Relaxed structures from a DFT study of the gas-phase reaction WCl5 + Si(O)(OSiH3)2 → W(OSiCl(OSiH3)2)Cl4; second reactant: a molecular model of a silanone, surface modeled: silica

They can include metastable forms and fragments. Learned potentials proposed many of the starting structures.

A free molecule (5 Cl, 6 H, 3 O, 3 Si and 1 W atoms, doublet), relaxed in ωB97X-D3(BJ):
18
pbc="F F F"
W 1.748 1.359 -0.859
Cl 2.172 3.6 -1.102
Cl 3.36 1.258 0.708
Cl 1.568 -0.966 -0.677
Cl 2.233 1.067 -3.039
O 0.035 1.587 -0.359
Si -1.11 0.777 0.564
Cl -2.468 2.176 1.069
O -0.375 0.223 1.865
Si 0.238 -1.163 2.543
H -0.169 -2.333 1.731
H -0.337 -1.265 3.905
H 1.709 -1.044 2.615
O -1.764 -0.355 -0.348
Si -1.709 -1.08 -1.837
H -1.165 -2.446 -1.689
H -3.099 -1.132 -2.348
H -0.867 -0.263 -2.743

The reactants' complex (5 Cl, 6 H, 3 O, 3 Si and 1 W atoms, doublet), relaxed in ωB97X-D3(BJ):
18
pbc="F F F"
W 2.077 1.271 -1.047
Cl 2.358 1.723 -3.225
Cl 2.746 -0.832 -0.944
Cl 4.064 2.166 -0.438
Cl 0.924 3.111 -0.418
Cl -0.166 0.377 -1.642
O 0.288 -1.621 0.639
Si -0.776 -0.571 0.325
O -2.334 -0.819 0.008
Si -3.2 -2.116 -0.545
H -2.631 -2.577 -1.835
H -4.593 -1.654 -0.744
H -3.163 -3.215 0.448
O -0.636 0.786 1.265
Si 0.838 0.931 1.943
H 1.929 0.871 0.847
H 1.013 2.291 2.486
H 1.261 -0.122 2.877
